Relaxed structures: Pm-3m RuAl(110) on Im-3m V(110)

1 cell of RuAl(110) on 2 of V(110), with [001] along [001]; the film is strained by +0.0% and +0.0% in the plane and +0.1% along its normal. The learned potential PET-MAD placed the film on the substrate, for up to three pairs of terminations. DFT then relaxed up to 6 Å on each side of the interface, with the rest of the substrate held and the rest of the film rigid, and the same atoms of each slab alone.

The interface (6 Al, 6 Ru and 12 V atoms), relaxed in r2SCAN+rVV10:
24
Lattice="1.7199 2.4322 0 -3.4397 2.4322 0 0 0 36" pbc="T T F"
V -2.577 3.636 6.515
V 0.002 3.636 6.515
V -0.859 2.423 8.48
V -1.719 4.855 8.48
V -2.58 3.647 10.615
V -0.001 3.647 10.615
V 0 0.003 12.682
V -0.859 2.435 12.714
V -1.716 1.222 14.75
V 0.863 1.222 14.799
V -0.854 2.438 16.753
V -3.434 2.438 16.918
Ru -2.572 3.654 18.907
Al -1.712 1.222 19.039
Al -3.432 2.438 21.113
Ru -0.852 2.438 21.088
Al -1.712 1.222 23.205
Ru -2.572 3.654 23.213
Al -3.432 2.438 25.307
Ru -0.851 2.437 25.322
Al -1.711 1.222 27.424
Ru -2.571 3.654 27.392
Al -3.43 2.44 29.464
Ru -0.848 2.44 29.497

The strained slab of Pm-3m RuAl(110) alone (6 Al and 6 Ru atoms), relaxed in r2SCAN+rVV10:
12
Lattice="1.7199 2.4322 0 -3.4397 2.4322 0 0 0 24" pbc="T T F"
Al -1.707 1.219 6.769
Ru -2.567 3.651 6.77
Al -3.427 2.435 8.848
Ru -0.847 2.435 8.864
Al -1.708 1.219 10.951
Ru -2.568 3.651 10.95
Al -3.429 2.435 13.041
Ru -0.848 2.434 13.056
Ru -2.567 3.651 15.127
Al -1.708 1.219 15.158
Al -3.426 2.437 17.199
Ru -0.845 2.437 17.231
